Relaxed surfaces of W5Si3 (I4/mcm)

Miller indices refer to the conventional cell with roughly a = 6.4 Å, c = 11.6 Å. A slab's termination, or an adsorbate's site, needn't be the most stable one. Unless it was free, the lattice is the bulk crystal's, which may come from another functional.

A (114) slab (30 Si and 50 W atoms), relaxed in r2SCAN with the first 28 atoms held:
80
Lattice="8.7068 0 0 4.3534 10.6384 0 0 0 26.6655" pbc="T T F"
W 6.53 1.688 11.61
Si 5.36 8.857 11.7
Si 7.701 8.857 11.7
W 10.883 5.388 11.791
W 2.177 0.518 12.431
Si 10.883 7.899 12.373
W 5.068 4.191 12.631
W 7.992 4.191 12.631
Si 4.353 1.756 12.951
Si 8.707 1.756 12.951
W 4.353 7.076 12.951
W 8.707 7.076 12.951
W 9.421 9.96 13.271
W 12.346 9.96 13.271
W 2.177 2.995 13.471
Si 6.53 6.252 13.529
W 6.53 8.763 14.111
Si 3.347 5.294 14.202
Si 9.713 5.294 14.202
W 6.53 1.825 14.292
Si 6.53 4.336 14.875
W 10.883 7.594 14.932
W 0.715 0.628 15.133
W 3.639 0.628 15.133
W 4.353 3.513 15.453
W 8.707 3.513 15.453
Si 4.353 8.832 15.453
Si 8.707 8.832 15.453
Si 6.53 4.813 7.267
Si 2.177 2.899 7.383
Si 4.371 9.026 7.779
Si 8.689 9.026 7.779
W 10.883 7.598 7.967
W 0.856 0.777 8.055
W 3.497 0.777 8.055
W 4.318 3.94 8.215
W 8.743 3.94 8.215
W 5.121 6.591 8.41
W 7.94 6.591 8.41
W 10.883 10.137 8.712
Si 5.404 1.879 9.033
Si 7.656 1.879 9.033
W 2.177 5.131 9.057
W 6.53 8.842 9.267
W 6.53 4.073 9.889
Si 2.177 1.007 10.021
W 3.619 7.859 10.144
W 9.441 7.859 10.144
Si 4.337 5.393 10.486
Si 8.723 5.393 10.486
W 4.367 0.17 10.623
W 8.693 0.17 10.623
W 3.637 2.928 10.706
W 9.423 2.928 10.706
W 6.53 6.544 11.026
Si 10.883 9.843 11.129
W 5.086 6.398 15.771
W 7.975 6.398 15.771
W 10.883 10.066 16.032
Si 2.177 2.499 16.068
W 2.177 5.156 16.505
Si 5.353 1.684 16.594
Si 7.707 1.684 16.594
W 6.53 9.204 16.822
W 6.53 3.968 17.484
W 3.587 7.569 17.684
W 9.473 7.569 17.684
W 4.327 10.43 17.853
W 8.733 10.43 17.853
W 6.53 6.66 17.99
W 3.671 2.926 18.052
W 9.389 2.926 18.052
Si 2.177 0.855 18.26
Si 4.529 5.221 18.326
Si 8.532 5.221 18.326
W 6.53 1.316 18.624
Si 10.883 9.427 18.734
W 2.177 5.283 18.884
Si 5.345 8.639 19.202
Si 7.715 8.639 19.202
